Relaxed point defects in Co3Ga (P63/mmc)

Each is one defect in a periodic cell, named by the atoms that it adds and removes. Nearby atoms may have rearranged, and its site needn't be the most stable one. Unless it was free, the lattice is the bulk crystal's, which may come from another functional.

V in place of one Ga atom (Co48Ga15V, net moment 75.9 μB), relaxed in r2SCAN:
64
Lattice="-2.5177 4.3608 8.2947 2.5177 -4.3608 8.2947 10.0708 0 0" pbc="T T T"
Co 1.255 -0.728 3.108
Co 3.788 -0.72 3.097
Co 6.292 -0.718 3.094
Co 8.826 -0.725 3.104
Co 0.004 1.43 3.085
Co 5.042 1.447 3.094
Ga 2.498 1.473 3.091
Ga 7.583 1.471 3.101
Ga 2.522 -1.451 5.216
Ga 7.557 -1.454 5.194
Co 5.038 -1.442 5.177
Co 10.076 -1.43 5.181
Co 1.256 0.723 5.186
Co 3.788 0.723 5.176
Co 6.298 0.729 5.191
Co 8.816 0.726 5.201
Co 2.519 -2.929 7.289
Ga 5.005 -2.884 7.276
Co 7.56 -2.923 7.272
Ga 10.108 -2.886 7.265
Co 1.241 -0.715 7.289
Co 3.801 -0.713 7.283
Co 6.287 -0.727 7.268
Co 8.827 -0.731 7.28
Ga 2.523 1.416 7.276
Co 5.032 1.447 7.268
Co 0.014 1.45 7.266
Ga 7.557 1.456 7.283
Co -1.255 3.647 7.266
Co 1.281 3.647 7.258
Co 3.766 3.648 7.272
Co 6.298 3.649 7.28
Co 3.757 -3.63 9.33
Co 6.302 -3.635 9.324
Co 8.816 -3.632 9.327
Co 11.353 -3.626 9.331
V 2.524 -1.45 9.348
Co 5.02 -1.433 9.33
Ga 7.552 -1.444 9.329
Co 10.089 -1.437 9.331
Co 1.253 0.708 9.33
Co 3.787 0.703 9.33
Co 6.276 0.716 9.322
Co 8.835 0.72 9.322
Ga 0.001 2.907 9.321
Co 2.521 2.914 9.324
Ga 5.043 2.902 9.329
Co 7.558 2.93 9.322
Co 1.241 -0.712 11.38
Co 3.801 -0.713 11.386
Co 6.292 -0.712 11.408
Co 8.821 -0.716 11.399
Ga 2.525 1.427 11.386
Co 5.047 1.445 11.408
Co -0.002 1.451 11.403
Ga 7.554 1.454 11.39
Ga 2.522 -1.451 13.457
Co 5.04 -1.455 13.488
Ga 7.555 -1.45 13.488
Co 10.072 -1.449 13.496
Co 1.254 0.726 13.481
Co 3.778 0.732 13.488
Co 6.293 0.726 13.484
Co 8.835 0.719 13.475

Au in place of one Co atom (AuCo47Ga16, net moment 76 μB), relaxed in r2SCAN:
64
Lattice="-2.5177 4.3608 8.2947 2.5177 -4.3608 8.2947 10.0708 0 0" pbc="T T T"
Co 1.239 -0.719 3.109
Co 3.771 -0.707 3.11
Co 6.306 -0.709 3.095
Co 8.849 -0.713 3.096
Co 0.001 1.428 3.115
Co 5.04 1.415 3.12
Ga 7.559 1.467 3.112
Ga 2.515 1.444 3.172
Ga 2.494 -1.429 5.172
Co 5.038 -1.411 5.161
Ga 7.589 -1.449 5.16
Co 10.077 -1.436 5.187
Co 6.292 0.722 5.185
Co 8.834 0.731 5.198
Co 1.229 0.755 5.22
Co 3.794 0.759 5.211
Ga 5.03 -2.916 7.201
Co 1.241 -0.728 7.24
Co 3.743 -0.702 7.188
Co 6.328 -0.721 7.176
Co 8.841 -0.738 7.234
Ga 7.565 1.424 7.243
Co 2.517 -2.935 7.256
Co 7.556 -2.946 7.253
Ga 10.075 -2.895 7.258
Co -0.008 1.46 7.261
Ga 2.51 1.458 7.257
Co 5.051 1.45 7.266
Co -1.279 3.641 7.262
Co 6.328 3.646 7.276
Co 1.253 3.654 7.263
Co 3.786 3.65 7.277
Co 3.72 -3.722 9.328
Co 6.372 -3.733 9.335
Co 8.825 -3.654 9.332
Co 11.326 -3.641 9.33
Ga 2.454 -1.48 9.333
Ga 7.629 -1.486 9.333
Au 5.042 -1.436 9.335
Co 10.076 -1.433 9.332
Co 1.245 0.72 9.333
Co 8.838 0.709 9.332
Co 3.733 0.787 9.333
Co 6.35 0.78 9.332
Ga 0 2.907 9.334
Co 2.523 2.894 9.334
Ga 5.044 2.929 9.335
Co 7.554 2.889 9.33
Co 1.243 -0.727 11.426
Co 8.842 -0.738 11.432
Ga 7.565 1.424 11.421
Co -0.009 1.46 11.405
Ga 2.511 1.46 11.409
Co 5.052 1.45 11.401
Co 3.743 -0.7 11.48
Co 6.328 -0.72 11.491
Co 1.23 0.757 13.445
Ga 2.493 -1.43 13.494
Co 5.036 -1.411 13.507
Ga 7.59 -1.448 13.506
Co 10.078 -1.436 13.478
Co 6.292 0.723 13.481
Co 8.834 0.732 13.467
Co 3.792 0.76 13.456

Au in place of one Ga atom (AuCo48Ga15, net moment 78.8 μB), relaxed in r2SCAN:
64
Lattice="-2.5177 4.3608 8.2947 2.5177 -4.3608 8.2947 10.0708 0 0" pbc="T T T"
Co 1.278 -0.718 3.123
Co 3.807 -0.71 3.119
Co 6.285 -0.709 3.117
Co 8.81 -0.718 3.12
Co 0.004 1.391 3.146
Co 5.046 1.438 3.117
Ga 2.498 1.47 3.103
Ga 7.588 1.474 3.121
Ga 2.53 -1.446 5.182
Co 5.06 -1.446 5.183
Ga 7.572 -1.446 5.187
Co 10.081 -1.439 5.154
Co 1.27 0.74 5.179
Co 3.796 0.744 5.182
Co 6.281 0.719 5.194
Co 8.823 0.704 5.189
Co 2.521 -2.973 7.219
Ga 10.066 -2.909 7.232
Co 1.204 -0.692 7.219
Co 3.818 -0.703 7.209
Co 6.291 -0.722 7.247
Co 5.038 1.449 7.247
Ga 5.056 -2.894 7.261
Co 7.57 -2.924 7.267
Co 8.814 -0.731 7.26
Co -0.008 1.448 7.252
Ga 7.527 1.439 7.263
Ga 2.54 1.464 7.261
Co -1.266 3.628 7.252
Co 1.255 3.632 7.272
Co 6.292 3.639 7.26
Co 3.769 3.658 7.266
Co 3.781 -3.677 9.327
Co 11.336 -3.678 9.331
Co 6.31 -3.633 9.331
Co 8.812 -3.634 9.325
Au 2.523 -1.451 9.336
Ga 7.552 -1.468 9.339
Co 5.074 -1.424 9.33
Co 10.036 -1.424 9.331
Co 3.823 0.744 9.33
Co 1.225 0.752 9.328
Ga 0.025 2.922 9.344
Co 2.526 2.919 9.331
Ga 5.022 2.914 9.338
Co 6.291 0.725 9.355
Co 8.813 0.73 9.35
Co 7.556 2.908 9.351
Co 1.207 -0.693 11.442
Co 6.296 -0.736 11.418
Co 8.819 -0.732 11.415
Ga 2.522 1.428 11.398
Co 0.017 1.466 11.417
Co 5.028 1.46 11.418
Ga 7.556 1.455 11.425
Co 3.829 -0.697 11.459
Co 8.83 0.728 13.449
Ga 2.484 -1.473 13.464
Co 5.033 -1.432 13.489
Ga 7.569 -1.441 13.482
Co 10.056 -1.432 13.484
Co 1.276 0.73 13.474
Co 3.797 0.712 13.489
Co 6.277 0.716 13.453

Zn in place of one Co atom (Co47Ga16Zn, net moment 76.1 μB), relaxed in r2SCAN:
64
Lattice="-2.5177 4.3608 8.2947 2.5177 -4.3608 8.2947 10.0708 0 0" pbc="T T T"
Co 1.245 -0.708 3.104
Co 3.779 -0.713 3.118
Co 6.288 -0.724 3.121
Co 8.82 -0.736 3.099
Co 0.024 1.448 3.098
Ga 2.526 1.449 3.127
Co 5.029 1.447 3.119
Ga 7.564 1.455 3.099
Ga 7.533 -1.471 5.17
Ga 2.536 -1.443 5.184
Co 5.026 -1.436 5.181
Co 10.076 -1.445 5.189
Co 1.239 0.717 5.186
Co 3.783 0.716 5.177
Co 6.304 0.729 5.164
Co 8.829 0.716 5.171
Ga 5.044 -2.912 7.244
Co 3.769 -0.703 7.246
Co 6.304 -0.705 7.227
Co 8.828 -0.725 7.242
Ga 2.496 1.469 7.249
Co 2.544 -2.911 7.274
Co 7.548 -2.913 7.253
Ga 10.084 -2.905 7.272
Co 1.253 -0.716 7.262
Co -0.001 1.441 7.26
Co 5.04 1.417 7.257
Ga 7.578 1.452 7.258
Co 1.261 3.648 7.255
Co 3.771 3.639 7.251
Co 6.304 3.625 7.273
Co -1.272 3.653 7.267
Co 3.807 -3.653 9.332
Co 6.344 -3.661 9.333
Co 11.345 -3.65 9.332
Co 8.809 -3.642 9.332
Ga 2.463 -1.45 9.333
Zn 5.037 -1.385 9.334
Ga 7.612 -1.412 9.334
Co 10.065 -1.442 9.333
Co 1.239 0.731 9.333
Co 6.294 0.746 9.331
Co 8.85 0.721 9.332
Co 3.766 0.758 9.332
Ga -0.01 2.882 9.333
Co 2.521 2.905 9.333
Ga 5.062 2.91 9.333
Co 7.571 2.91 9.331
Co 1.253 -0.717 11.404
Co 3.768 -0.704 11.421
Co 6.304 -0.705 11.441
Co 8.828 -0.724 11.423
Co 0 1.441 11.405
Co 5.039 1.415 11.408
Ga 2.496 1.468 11.417
Ga 7.578 1.452 11.406
Ga 7.533 -1.471 13.497
Ga 2.536 -1.442 13.483
Co 5.025 -1.434 13.486
Co 10.076 -1.444 13.476
Co 1.239 0.717 13.481
Co 3.784 0.717 13.491
Co 6.304 0.73 13.502
Co 8.829 0.717 13.494

Zn in place of one Ga atom (Co48Ga15Zn, net moment 78.6 μB), relaxed in r2SCAN:
64
Lattice="-2.5177 4.3608 8.2947 2.5177 -4.3608 8.2947 10.0708 0 0" pbc="T T T"
Co 1.266 -0.724 3.126
Co 3.788 -0.72 3.114
Co 6.284 -0.708 3.097
Co 8.823 -0.713 3.105
Co -0.003 1.425 3.107
Co 5.047 1.436 3.097
Ga 2.524 1.471 3.118
Ga 7.552 1.453 3.133
Ga 2.524 -1.45 5.213
Co 5.048 -1.446 5.191
Ga 7.555 -1.416 5.18
Co 10.063 -1.448 5.188
Co 1.254 0.736 5.194
Co 3.79 0.734 5.191
Co 6.271 0.714 5.207
Co 8.835 0.717 5.209
Co 2.522 -2.935 7.246
Co 1.237 -0.709 7.246
Co 3.814 -0.705 7.249
Co 6.288 -0.729 7.248
Co 5.03 1.449 7.248
Ga 7.552 1.453 7.243
Ga 5.008 -2.883 7.266
Co 7.557 -2.919 7.257
Ga 10.107 -2.886 7.257
Co 8.823 -0.73 7.252
Ga 2.525 1.418 7.266
Co 0.015 1.455 7.255
Co -1.25 3.646 7.255
Co 1.28 3.646 7.256
Co 3.768 3.643 7.257
Co 6.297 3.645 7.252
Co 3.76 -3.63 9.336
Co 6.306 -3.627 9.332
Co 8.819 -3.63 9.325
Co 11.361 -3.636 9.329
Zn 2.521 -1.452 9.317
Ga 7.543 -1.455 9.324
Co 5.014 -1.425 9.345
Co 10.085 -1.426 9.329
Co 1.254 0.71 9.336
Co 3.791 0.694 9.345
Co 6.297 0.728 9.338
Co 8.823 0.73 9.32
Ga 0.028 2.923 9.329
Co 2.53 2.914 9.332
Ga 5.029 2.899 9.324
Co 7.562 2.914 9.32
Co 1.233 -0.715 11.401
Co 3.781 -0.724 11.407
Co 6.292 -0.727 11.405
Co 8.829 -0.724 11.399
Ga 7.538 1.445 11.41
Co 0.007 1.458 11.421
Ga 2.536 1.45 11.413
Co 5.034 1.452 11.406
Ga 2.491 -1.469 13.477
Ga 7.586 -1.47 13.475
Co 5.039 -1.435 13.488
Co 10.074 -1.429 13.503
Co 1.265 0.718 13.489
Co 3.794 0.72 13.488
Co 6.28 0.718 13.485
Co 8.813 0.717 13.482

Pb in place of one Co atom (Co47Ga16Pb, net moment 74.5 μB), relaxed in r2SCAN:
64
Lattice="-2.5177 4.3608 8.2947 2.5177 -4.3608 8.2947 10.0708 0 0" pbc="T T T"
Co 3.8 -0.752 3.106
Co 1.245 -0.73 3.079
Co 6.297 -0.717 3.115
Co 8.824 -0.715 3.107
Co -0.006 1.435 3.114
Co 5.037 1.432 3.128
Ga 7.53 1.441 3.087
Ga 2.539 1.371 3.219
Ga 2.512 -1.454 5.145
Ga 7.542 -1.503 5.144
Co 5.026 -1.456 5.152
Co 10.064 -1.454 5.185
Co 1.216 0.701 5.192
Co 3.807 0.696 5.189
Co 6.309 0.715 5.159
Co 8.813 0.703 5.166
Co 6.371 -0.718 7.144
Ga 5.017 -2.975 7.15
Co 2.519 -2.933 7.246
Co 1.229 -0.712 7.236
Co 3.703 -0.726 7.169
Co 8.831 -0.725 7.232
Ga 2.495 1.45 7.242
Ga 7.589 1.465 7.238
Co 7.554 -2.923 7.261
Ga 10.087 -2.909 7.283
Co 0.011 1.45 7.273
Co 5.037 1.418 7.268
Co -1.275 3.627 7.278
Co 1.276 3.635 7.276
Co 3.755 3.642 7.27
Co 6.288 3.622 7.274
Co 6.301 -3.672 9.349
Co 8.82 -3.651 9.343
Co 3.813 -3.642 9.321
Co 11.358 -3.649 9.336
Ga 2.37 -1.439 9.326
Ga 7.73 -1.443 9.344
Co 10.083 -1.419 9.337
Pb 5.059 -1.257 9.343
Co 1.235 0.748 9.332
Co 8.856 0.739 9.325
Co 3.712 0.899 9.324
Co 6.389 0.905 9.316
Ga -0.009 2.898 9.337
Ga 5.043 2.945 9.343
Co 2.504 2.953 9.345
Co 7.566 2.958 9.328
Co 1.238 -0.724 11.424
Co 8.841 -0.715 11.438
Co 0.018 1.444 11.387
Co 5.061 1.408 11.416
Ga 2.537 1.461 11.416
Ga 7.578 1.465 11.415
Co 3.721 -0.727 11.509
Co 6.365 -0.695 11.531
Co 1.216 0.698 13.445
Ga 2.521 -1.461 13.523
Co 5.027 -1.451 13.494
Ga 7.541 -1.494 13.52
Co 10.067 -1.458 13.477
Co 3.791 0.694 13.471
Co 6.309 0.714 13.514
Co 8.815 0.706 13.492

Pb in place of one Ga atom (Co48Ga15Pb, net moment 77.5 μB), relaxed in r2SCAN:
64
Lattice="-2.5177 4.3608 8.2947 2.5177 -4.3608 8.2947 10.0708 0 0" pbc="T T T"
Co 1.273 -0.727 3.116
Co 3.808 -0.708 3.103
Co 6.287 -0.71 3.104
Co 8.807 -0.727 3.116
Co 5.047 1.439 3.104
Ga 2.497 1.479 3.107
Ga 7.59 1.475 3.116
Co 0.007 1.366 3.169
Ga 7.542 -1.453 5.179
Co 10.064 -1.464 5.159
Ga 2.542 -1.44 5.16
Co 5.057 -1.449 5.164
Co 1.27 0.745 5.186
Co 3.791 0.743 5.164
Co 6.31 0.736 5.184
Co 8.838 0.716 5.204
Co 3.823 -0.7 7.149
Co 2.517 -2.997 7.172
Co 1.18 -0.683 7.172
Co 6.292 -0.704 7.238
Co 5.054 1.44 7.238
Ga 5.055 -2.893 7.273
Co 7.553 -2.911 7.265
Ga 10.049 -2.92 7.263
Co 8.797 -0.723 7.253
Co -0.003 1.452 7.264
Ga 2.54 1.463 7.273
Ga 7.55 1.452 7.292
Co -1.262 3.632 7.264
Co 1.268 3.639 7.279
Co 3.773 3.636 7.265
Co 6.29 3.619 7.253
Co 3.822 -3.724 9.34
Co 11.288 -3.727 9.337
Co 6.314 -3.638 9.332
Co 8.802 -3.64 9.333
Pb 2.521 -1.452 9.327
Co 5.138 -1.435 9.341
Ga 7.551 -1.421 9.329
Co 9.969 -1.443 9.337
Co 1.204 0.811 9.34
Co 3.844 0.806 9.341
Ga -0.022 2.894 9.34
Co 2.524 2.927 9.332
Ga 5.063 2.889 9.329
Co 6.286 0.722 9.363
Co 8.818 0.723 9.363
Co 7.553 2.914 9.363
Co 6.306 -0.729 11.41
Co 8.809 -0.731 11.411
Ga 2.53 1.423 11.402
Co 0.007 1.466 11.41
Co 5.039 1.465 11.41
Ga 7.549 1.451 11.391
Co 1.187 -0.677 11.464
Co 3.864 -0.677 11.465
Ga 7.548 -1.463 13.474
Ga 2.528 -1.448 13.479
Co 5.034 -1.432 13.51
Co 10.075 -1.426 13.498
Co 1.281 0.727 13.481
Co 3.795 0.714 13.51
Co 6.285 0.721 13.487
Co 8.8 0.726 13.454
